Relaxed structures from a DFT study of As on Si's site at the antiphase boundary on (110) in SiC (F-43m)

They can include metastable forms and reference structures, such as a clean host or a free molecule. Learned potentials proposed many of the starting structures, and made any amorphous part.

A guest at one site (AsC176Si175, charge +1), relaxed in r2SCAN:
352
Lattice="6.1609 -8.7129 0 6.1609 8.7129 0 0 0 34.0665" pbc="T T T"
Si 7.701 -6.317 0.636
Si 4.617 -6.33 0.662
C 6.16 -5.239 0.676
Si 1.54 -1.978 0.664
Si 4.622 -1.973 0.66
Si 7.701 -1.97 0.66
Si 10.78 -1.973 0.66
C 3.08 -0.885 0.674
C 6.161 -0.883 0.676
C 9.242 -0.883 0.676
Si 4.625 2.383 0.662
Si 7.701 2.382 0.664
C 3.081 3.473 0.676
C 6.161 3.473 0.677
C 9.241 3.473 0.677
C 6.162 7.828 0.674
Si 6.137 -8.526 2.213
Si 3.078 -4.15 2.216
Si 6.156 -4.13 2.195
Si 9.247 -4.13 2.195
C 4.617 -3.058 2.205
C 7.701 -3.06 2.204
Si 3.104 0.186 2.213
Si 6.166 0.204 2.217
Si 9.236 0.204 2.217
C 1.54 1.271 2.168
C 4.622 1.295 2.204
C 7.701 1.296 2.205
C 10.78 1.295 2.204
Si 6.164 4.563 2.216
C 4.624 5.655 2.205
C 7.701 5.653 2.205
Si 4.593 -6.343 3.739
As 7.701 -6.33 3.734
Si 1.54 -1.978 3.739
Si 4.625 -1.974 3.739
Si 7.701 -1.97 3.74
Si 10.778 -1.974 3.739
Si 4.649 2.37 3.739
Si 7.701 2.381 3.739
C 6.128 -5.218 3.775
C 3.08 -0.885 3.776
C 6.162 -0.885 3.775
C 9.241 -0.885 3.775
C 3.114 3.495 3.775
C 6.163 3.474 3.775
C 9.239 3.474 3.775
C 6.161 7.828 3.776
Si 6.138 -8.52 5.337
Si 3.078 -4.147 5.333
C 4.618 -3.063 5.253
C 7.701 -3.063 5.255
Si 3.103 0.193 5.337
Si 6.166 0.208 5.332
Si 9.236 0.208 5.332
C 1.54 1.276 5.291
C 4.622 1.293 5.255
C 7.701 1.294 5.254
C 10.781 1.293 5.255
Si 6.164 4.566 5.333
C 7.701 5.65 5.253
C 4.623 5.65 5.253
Si 6.157 -4.127 5.355
Si 9.245 -4.127 5.355
Si 4.616 -6.34 6.787
Si 7.701 -6.328 6.811
Si 1.54 -1.987 6.785
Si 4.622 -1.984 6.788
Si 7.701 -1.98 6.789
Si 10.78 -1.984 6.788
Si 4.625 2.373 6.787
Si 7.701 2.373 6.785
C 6.158 -5.243 6.913
C 3.079 -0.889 6.913
C 6.16 -0.887 6.91
C 9.242 -0.887 6.91
C 3.083 3.47 6.913
C 6.162 3.469 6.909
C 9.241 3.469 6.909
C 6.163 7.824 6.913
C 6.161 -4.555 8.399
C 3.082 -0.202 8.396
C 6.161 -0.2 8.396
C 9.241 -0.2 8.396
C 3.081 4.158 8.399
C 6.161 4.156 8.396
C 9.241 4.156 8.396
C 6.16 8.511 8.396
Si 4.619 -3.464 8.535
Si 7.701 -3.461 8.536
Si 1.54 0.883 8.54
Si 4.622 0.892 8.534
Si 7.701 0.893 8.532
Si 10.781 0.892 8.534
Si 4.623 5.249 8.535
Si 7.701 5.247 8.533
Si 6.16 -5.658 9.985
Si 3.081 -1.302 9.985
Si 6.161 -1.3 9.984
Si 9.241 -1.3 9.984
C 1.54 1.973 10.05
Si 3.082 3.055 9.985
Si 6.162 3.055 9.983
Si 9.241 3.055 9.983
Si 6.161 7.41 9.985
C 4.621 -2.382 10.052
C 7.701 -2.381 10.053
C 4.621 1.974 10.051
C 7.701 1.974 10.051
C 10.782 1.974 10.051
C 4.62 6.331 10.052
C 7.701 6.33 10.051
C 6.161 -4.561 11.529
C 3.081 -0.204 11.528
C 6.161 -0.204 11.529
C 9.242 -0.204 11.529
C 3.08 4.152 11.529
C 6.161 4.152 11.528
C 9.242 4.152 11.528
C 6.161 8.509 11.528
Si 4.621 -3.474 11.571
Si 7.701 -3.474 11.571
Si 1.54 0.882 11.571
Si 4.621 0.882 11.57
Si 7.701 0.883 11.57
Si 10.781 0.882 11.57
Si 4.621 5.239 11.571
Si 7.701 5.238 11.57
Si 6.161 -5.654 13.086
C 4.621 -2.385 13.097
C 7.701 -2.385 13.098
Si 3.081 -1.298 13.086
Si 6.161 -1.298 13.086
Si 9.241 -1.298 13.086
C 1.54 1.971 13.097
C 4.621 1.971 13.097
C 7.701 1.971 13.097
C 10.782 1.971 13.097
Si 3.081 3.059 13.086
Si 6.161 3.059 13.086
Si 9.241 3.059 13.086
C 4.621 6.328 13.097
C 7.701 6.328 13.097
Si 6.161 7.415 13.086
C 6.161 -4.563 14.625
Si 4.621 -3.474 14.636
Si 7.701 -3.474 14.636
C 3.081 -0.206 14.624
C 6.161 -0.206 14.625
C 9.241 -0.206 14.625
Si 1.54 0.883 14.635
Si 4.621 0.883 14.635
Si 7.701 0.883 14.635
Si 10.782 0.883 14.635
C 3.081 4.15 14.625
C 6.161 4.15 14.624
C 9.242 4.15 14.624
Si 4.621 5.239 14.636
Si 7.701 5.239 14.635
C 6.161 8.507 14.624
Si 6.161 -5.653 16.172
C 4.621 -2.385 16.168
C 7.701 -2.385 16.168
Si 3.081 -1.297 16.172
Si 6.161 -1.297 16.172
Si 9.241 -1.297 16.172
C 1.54 1.971 16.168
C 4.621 1.971 16.168
C 7.701 1.971 16.168
C 10.782 1.971 16.168
Si 3.081 3.06 16.172
Si 6.161 3.06 16.172
Si 9.241 3.06 16.172
C 4.621 6.328 16.168
C 7.701 6.328 16.168
Si 6.161 7.416 16.172
C 6.161 -4.563 17.712
Si 4.621 -3.474 17.707
Si 7.701 -3.474 17.707
C 3.081 -0.206 17.712
C 6.161 -0.206 17.712
C 9.241 -0.206 17.712
Si 1.54 0.883 17.707
Si 4.621 0.883 17.707
Si 7.701 0.883 17.707
Si 10.782 0.883 17.707
C 3.081 4.15 17.712
C 6.161 4.15 17.712
C 9.241 4.15 17.712
Si 4.621 5.239 17.707
Si 7.701 5.239 17.707
C 6.161 8.507 17.712
C 4.621 -2.385 19.239
C 7.701 -2.385 19.239
C 1.54 1.971 19.239
C 4.621 1.971 19.239
C 7.701 1.971 19.239
C 10.782 1.971 19.239
C 4.621 6.328 19.239
C 7.701 6.328 19.239
Si 6.161 -5.654 19.257
Si 3.081 -1.298 19.257
Si 6.161 -1.298 19.257
Si 9.241 -1.298 19.257
Si 3.081 3.059 19.257
Si 6.161 3.059 19.257
Si 9.241 3.059 19.257
Si 6.161 7.415 19.257
C 6.161 -4.561 20.808
Si 4.621 -3.474 20.772
Si 7.701 -3.474 20.772
C 3.081 -0.204 20.808
C 6.161 -0.204 20.808
C 9.241 -0.204 20.808
Si 1.54 0.882 20.772
Si 4.621 0.882 20.772
Si 7.701 0.882 20.772
Si 10.782 0.882 20.772
C 3.081 4.152 20.808
C 6.161 4.152 20.808
C 9.241 4.152 20.808
Si 4.621 5.238 20.772
Si 7.701 5.238 20.772
C 6.161 8.508 20.808
C 4.621 -2.382 22.285
C 7.701 -2.382 22.285
C 1.54 1.974 22.285
C 4.621 1.974 22.285
C 7.701 1.974 22.285
C 10.782 1.974 22.285
C 4.621 6.33 22.285
C 7.701 6.33 22.285
Si 6.161 -5.658 22.359
Si 3.081 -1.301 22.359
Si 6.161 -1.301 22.359
Si 9.241 -1.301 22.359
Si 3.081 3.055 22.359
Si 6.161 3.055 22.359
Si 9.241 3.055 22.359
Si 6.161 7.412 22.359
Si 4.621 -3.464 23.808
Si 7.701 -3.464 23.808
Si 1.54 0.892 23.808
Si 4.621 0.892 23.808
Si 7.701 0.892 23.808
Si 10.782 0.892 23.808
Si 4.621 5.249 23.808
Si 7.701 5.249 23.808
C 6.161 -4.557 23.94
C 3.081 -0.201 23.94
C 6.161 -0.201 23.94
C 9.241 -0.201 23.94
C 3.081 4.156 23.94
C 6.161 4.156 23.94
C 9.241 4.156 23.94
C 6.161 8.512 23.94
C 6.161 -5.244 25.426
C 3.081 -0.888 25.426
C 6.161 -0.888 25.426
C 9.241 -0.888 25.426
C 3.081 3.469 25.426
C 6.161 3.469 25.426
C 9.241 3.469 25.426
C 6.161 7.825 25.426
Si 4.621 -6.338 25.553
Si 7.701 -6.338 25.553
Si 1.54 -1.981 25.553
Si 4.621 -1.981 25.553
Si 7.701 -1.981 25.553
Si 10.782 -1.981 25.553
Si 4.621 2.375 25.553
Si 7.701 2.375 25.553
Si 6.161 -8.5 27.002
Si 3.081 -4.144 27.002
Si 6.161 -4.144 27.001
Si 9.241 -4.144 27.001
Si 3.081 0.213 27.002
Si 6.161 0.213 27.002
Si 9.241 0.213 27.002
Si 6.161 4.569 27.002
C 4.621 -3.063 27.08
C 7.701 -3.063 27.08
C 1.54 1.293 27.08
C 4.621 1.294 27.081
C 7.701 1.294 27.081
C 10.782 1.294 27.081
C 4.621 5.65 27.08
C 7.701 5.65 27.081
Si 4.621 -6.327 28.589
Si 7.701 -6.327 28.588
C 6.161 -5.241 28.558
Si 1.54 -1.971 28.589
Si 4.621 -1.971 28.589
Si 7.701 -1.97 28.588
Si 10.782 -1.971 28.589
C 3.081 -0.884 28.558
C 6.161 -0.884 28.558
C 9.241 -0.884 28.558
Si 4.621 2.386 28.589
Si 7.701 2.386 28.589
C 3.081 3.472 28.558
C 6.161 3.472 28.558
C 9.241 3.472 28.558
C 6.161 7.829 28.558
Si 6.161 -8.504 30.104
Si 3.08 -4.148 30.104
Si 6.161 -4.147 30.103
Si 9.242 -4.147 30.103
C 4.621 -3.06 30.127
C 7.701 -3.06 30.127
Si 3.081 0.209 30.104
Si 6.161 0.209 30.104
Si 9.241 0.209 30.104
C 1.54 1.296 30.126
C 4.621 1.296 30.127
C 7.701 1.296 30.127
C 10.782 1.296 30.127
Si 6.161 4.565 30.104
C 4.621 5.653 30.127
C 7.701 5.653 30.127
Si 7.701 -6.328 31.65
Si 4.62 -6.329 31.654
C 6.161 -5.24 31.654
Si 1.54 -1.973 31.655
Si 4.621 -1.972 31.654
Si 7.701 -1.971 31.653
Si 10.781 -1.972 31.654
C 3.08 -0.883 31.654
C 6.161 -0.883 31.654
C 9.242 -0.883 31.654
Si 4.622 2.384 31.654
Si 7.701 2.384 31.655
C 3.081 3.473 31.654
C 6.161 3.474 31.654
C 9.241 3.474 31.654
C 6.161 7.83 31.654
Si 6.158 -8.506 33.189
Si 3.08 -4.15 33.192
Si 6.16 -4.146 33.186
Si 9.242 -4.146 33.186
C 4.62 -3.061 33.198
C 7.701 -3.06 33.198
Si 3.083 0.207 33.189
Si 6.162 0.207 33.191
Si 9.24 0.207 33.191
C 1.54 1.293 33.195
C 4.621 1.296 33.199
C 7.701 1.296 33.199
C 10.782 1.296 33.199
Si 6.162 4.562 33.192
C 4.621 5.652 33.198
C 7.701 5.652 33.199

A guest at one site (AsC176Si175, charge +1), relaxed in r2SCAN:
352
Lattice="6.1609 -8.7129 0 6.1609 8.7129 0 0 0 34.0665" pbc="T T T"
Si 4.616 -6.311 0.645
Si 7.705 -6.311 0.645
C 6.161 7.807 0.645
C 6.161 -5.239 0.677
Si 1.564 -1.993 0.664
Si 4.626 -1.976 0.667
Si 7.696 -1.976 0.667
Si 10.758 -1.993 0.664
C 3.081 -0.883 0.677
C 6.161 -0.883 0.678
C 9.24 -0.883 0.677
Si 4.623 2.382 0.666
Si 7.699 2.382 0.665
C 3.083 3.475 0.678
C 6.161 3.473 0.678
C 9.238 3.475 0.678
As 6.161 -8.506 2.224
Si 3.085 -4.151 2.222
Si 9.237 -4.151 2.222
Si 6.161 -4.146 2.222
C 4.621 -3.061 2.206
C 7.701 -3.061 2.206
Si 3.109 0.194 2.223
Si 6.161 0.204 2.222
Si 9.213 0.194 2.223
C 1.574 1.32 2.206
C 4.623 1.299 2.206
C 7.699 1.299 2.206
C 10.748 1.32 2.206
Si 6.161 4.558 2.222
C 4.62 5.651 2.206
C 7.702 5.651 2.206
Si 1.564 -1.993 3.746
Si 4.626 -1.976 3.743
Si 7.696 -1.976 3.743
Si 10.758 -1.993 3.746
Si 4.623 2.383 3.745
Si 7.698 2.383 3.745
Si 4.616 -6.309 3.766
Si 7.706 -6.309 3.766
C 6.161 -5.24 3.777
C 3.082 -0.885 3.776
C 6.161 -0.884 3.776
C 9.24 -0.885 3.776
C 3.084 3.474 3.776
C 6.161 3.472 3.776
C 9.238 3.474 3.776
C 6.161 7.802 3.808
Si 3.082 -4.145 5.338
Si 6.161 -4.141 5.339
Si 9.24 -4.145 5.338
C 4.62 -3.063 5.255
C 7.701 -3.063 5.255
Si 3.084 0.211 5.337
Si 6.161 0.21 5.334
Si 9.237 0.211 5.337
C 1.54 1.292 5.255
C 4.621 1.293 5.254
C 7.701 1.293 5.254
C 10.782 1.292 5.255
Si 6.161 4.563 5.335
C 4.622 5.649 5.258
C 7.7 5.649 5.258
Si 6.161 -8.49 5.362
Si 4.62 -6.337 6.791
Si 7.702 -6.337 6.791
Si 1.543 -1.983 6.789
Si 4.622 -1.982 6.786
Si 7.7 -1.982 6.787
Si 10.779 -1.983 6.789
Si 4.621 2.373 6.786
Si 7.7 2.373 6.786
C 6.161 -5.244 6.91
C 3.08 -0.887 6.91
C 6.161 -0.887 6.91
C 9.241 -0.887 6.91
C 3.081 3.469 6.91
C 6.161 3.468 6.91
C 9.24 3.469 6.91
C 6.161 7.822 6.914
C 6.161 -4.556 8.397
C 3.081 -0.2 8.396
C 6.161 -0.2 8.396
C 9.241 -0.2 8.396
C 3.08 4.156 8.396
C 6.161 4.156 8.396
C 9.242 4.156 8.396
C 6.161 8.513 8.398
Si 4.621 -3.464 8.533
Si 7.701 -3.464 8.533
Si 1.541 0.891 8.535
Si 4.621 0.892 8.533
Si 7.701 0.892 8.533
Si 10.781 0.891 8.535
Si 4.621 5.247 8.534
Si 7.701 5.247 8.534
Si 6.161 -5.657 9.983
Si 3.081 -1.301 9.983
Si 6.161 -1.301 9.982
Si 9.241 -1.301 9.983
Si 3.081 3.055 9.983
Si 6.161 3.055 9.982
Si 9.241 3.055 9.983
Si 6.161 7.411 9.984
C 4.621 -2.382 10.051
C 7.701 -2.382 10.051
C 1.54 1.974 10.051
C 4.621 1.974 10.051
C 7.701 1.974 10.051
C 10.782 1.974 10.051
C 4.621 6.33 10.051
C 7.701 6.33 10.051
C 6.161 -4.561 11.528
C 3.08 -0.204 11.528
C 6.161 -0.204 11.528
C 9.241 -0.204 11.528
C 3.08 4.152 11.528
C 6.161 4.152 11.528
C 9.241 4.152 11.528
C 6.161 8.509 11.528
Si 4.621 -3.474 11.569
Si 7.701 -3.474 11.569
Si 1.54 0.882 11.569
Si 4.621 0.882 11.569
Si 7.701 0.882 11.569
Si 10.782 0.882 11.569
Si 4.621 5.238 11.569
Si 7.701 5.238 11.569
Si 6.161 -5.654 13.085
C 4.621 -2.385 13.097
C 7.701 -2.385 13.097
Si 3.081 -1.298 13.085
Si 6.161 -1.298 13.085
Si 9.241 -1.298 13.085
C 1.54 1.971 13.097
C 4.621 1.971 13.097
C 7.701 1.971 13.097
C 10.782 1.971 13.097
Si 3.081 3.059 13.085
Si 6.161 3.059 13.085
Si 9.241 3.059 13.085
C 4.621 6.328 13.097
C 7.701 6.328 13.097
Si 6.161 7.415 13.085
C 6.161 -4.563 14.624
Si 4.621 -3.473 14.634
Si 7.701 -3.473 14.634
C 3.08 -0.206 14.624
C 6.161 -0.206 14.624
C 9.241 -0.206 14.624
Si 1.54 0.883 14.634
Si 4.621 0.883 14.634
Si 7.701 0.883 14.634
Si 10.782 0.883 14.634
C 3.08 4.15 14.624
C 6.161 4.15 14.624
C 9.241 4.15 14.624
Si 4.621 5.239 14.634
Si 7.701 5.239 14.634
C 6.161 8.507 14.624
Si 6.161 -5.653 16.17
C 4.621 -2.385 16.168
C 7.701 -2.385 16.168
Si 3.08 -1.297 16.17
Si 6.161 -1.297 16.17
Si 9.241 -1.297 16.17
C 1.54 1.972 16.168
C 4.621 1.971 16.168
C 7.701 1.971 16.168
C 10.782 1.971 16.168
Si 3.08 3.06 16.17
Si 6.161 3.06 16.17
Si 9.241 3.06 16.17
C 4.621 6.328 16.168
C 7.701 6.328 16.168
Si 6.161 7.416 16.17
C 6.161 -4.563 17.712
Si 4.621 -3.473 17.706
Si 7.701 -3.473 17.706
C 3.08 -0.206 17.712
C 6.161 -0.206 17.712
C 9.241 -0.206 17.712
Si 1.54 0.883 17.706
Si 4.621 0.883 17.706
Si 7.701 0.883 17.706
Si 10.782 0.883 17.706
C 3.08 4.15 17.712
C 6.161 4.15 17.712
C 9.241 4.15 17.712
Si 4.621 5.239 17.706
Si 7.701 5.239 17.706
C 6.161 8.507 17.712
C 4.621 -2.385 19.239
C 7.701 -2.385 19.239
C 1.54 1.971 19.239
C 4.621 1.971 19.239
C 7.701 1.971 19.239
C 10.782 1.971 19.239
C 4.621 6.328 19.239
C 7.701 6.328 19.239
Si 6.161 -5.654 19.256
Si 3.08 -1.298 19.256
Si 6.161 -1.298 19.256
Si 9.241 -1.298 19.256
Si 3.08 3.059 19.256
Si 6.161 3.059 19.256
Si 9.241 3.059 19.256
Si 6.161 7.415 19.256
C 6.161 -4.561 20.808
Si 4.621 -3.474 20.771
Si 7.701 -3.474 20.771
C 3.08 -0.204 20.808
C 6.161 -0.204 20.808
C 9.241 -0.204 20.808
Si 1.54 0.882 20.771
Si 4.621 0.882 20.771
Si 7.701 0.882 20.771
Si 10.782 0.882 20.771
C 3.08 4.152 20.808
C 6.161 4.152 20.808
C 9.241 4.152 20.808
Si 4.621 5.239 20.771
Si 7.701 5.239 20.771
C 6.161 8.509 20.808
C 4.621 -2.382 22.285
C 7.701 -2.382 22.285
C 1.54 1.974 22.285
C 4.621 1.974 22.285
C 7.701 1.974 22.285
C 10.782 1.974 22.285
C 4.621 6.331 22.285
C 7.701 6.331 22.285
Si 6.161 -5.657 22.358
Si 3.08 -1.301 22.358
Si 6.161 -1.301 22.358
Si 9.241 -1.301 22.358
Si 3.08 3.056 22.358
Si 6.161 3.056 22.358
Si 9.241 3.056 22.358
Si 6.161 7.412 22.358
Si 4.621 -3.464 23.807
Si 7.701 -3.464 23.807
Si 1.54 0.892 23.807
Si 4.621 0.892 23.807
Si 7.701 0.892 23.807
Si 10.782 0.892 23.807
Si 4.621 5.249 23.807
Si 7.701 5.249 23.807
C 6.161 -4.557 23.94
C 3.08 -0.2 23.94
C 6.161 -0.2 23.94
C 9.241 -0.2 23.94
C 3.08 4.156 23.94
C 6.161 4.156 23.94
C 9.241 4.156 23.94
C 6.161 8.513 23.94
C 6.161 -5.244 25.426
C 3.08 -0.887 25.426
C 6.161 -0.887 25.426
C 9.241 -0.887 25.426
C 3.08 3.469 25.426
C 6.161 3.469 25.426
C 9.241 3.469 25.426
C 6.161 7.825 25.426
Si 4.621 -6.338 25.552
Si 7.701 -6.337 25.552
Si 1.54 -1.981 25.552
Si 4.621 -1.981 25.552
Si 7.701 -1.981 25.552
Si 10.781 -1.981 25.552
Si 4.621 2.375 25.552
Si 7.701 2.375 25.552
Si 6.161 -8.5 27
Si 3.08 -4.144 27.001
Si 6.161 -4.143 27
Si 9.241 -4.144 27.001
Si 3.081 0.213 27.001
Si 6.161 0.213 27.001
Si 9.241 0.213 27.001
Si 6.161 4.569 27.001
C 4.621 -3.063 27.081
C 7.701 -3.063 27.081
C 1.54 1.294 27.08
C 4.621 1.294 27.081
C 7.701 1.294 27.081
C 10.782 1.294 27.08
C 4.621 5.65 27.081
C 7.701 5.65 27.081
Si 4.62 -6.326 28.587
Si 7.701 -6.326 28.587
C 6.161 -5.24 28.558
Si 1.541 -1.971 28.588
Si 4.621 -1.97 28.588
Si 7.701 -1.97 28.588
Si 10.781 -1.971 28.588
C 3.08 -0.884 28.558
C 6.161 -0.884 28.558
C 9.241 -0.884 28.558
Si 4.621 2.386 28.588
Si 7.701 2.386 28.588
C 3.081 3.473 28.558
C 6.161 3.473 28.559
C 9.241 3.473 28.558
C 6.161 7.828 28.558
Si 6.161 -8.503 30.099
Si 3.081 -4.147 30.103
Si 6.161 -4.146 30.102
Si 9.241 -4.147 30.103
C 4.62 -3.06 30.127
C 7.701 -3.06 30.127
Si 3.081 0.209 30.103
Si 6.161 0.209 30.104
Si 9.24 0.209 30.103
C 1.54 1.296 30.126
C 4.621 1.296 30.127
C 7.701 1.296 30.127
C 10.781 1.296 30.126
Si 6.161 4.565 30.104
C 4.621 5.653 30.127
C 7.701 5.653 30.127
Si 4.62 -6.326 31.65
Si 7.702 -6.326 31.65
C 6.161 -5.239 31.654
Si 1.543 -1.973 31.652
Si 4.622 -1.972 31.654
Si 7.7 -1.972 31.654
Si 10.779 -1.973 31.652
C 3.08 -0.883 31.655
C 6.161 -0.883 31.655
C 9.241 -0.883 31.655
Si 4.621 2.383 31.655
Si 7.7 2.383 31.655
C 3.081 3.474 31.654
C 6.161 3.473 31.655
C 9.241 3.474 31.654
C 6.161 7.828 31.652
Si 6.161 -8.493 33.166
Si 3.082 -4.15 33.19
Si 9.24 -4.15 33.19
Si 6.161 -4.146 33.189
C 4.62 -3.06 33.199
C 7.701 -3.06 33.199
Si 3.084 0.206 33.191
Si 6.161 0.206 33.194
Si 9.237 0.206 33.191
C 1.541 1.296 33.198
C 4.621 1.296 33.199
C 7.701 1.296 33.199
C 10.781 1.296 33.198
Si 6.161 4.559 33.193
C 4.622 5.651 33.197
C 7.7 5.651 33.197
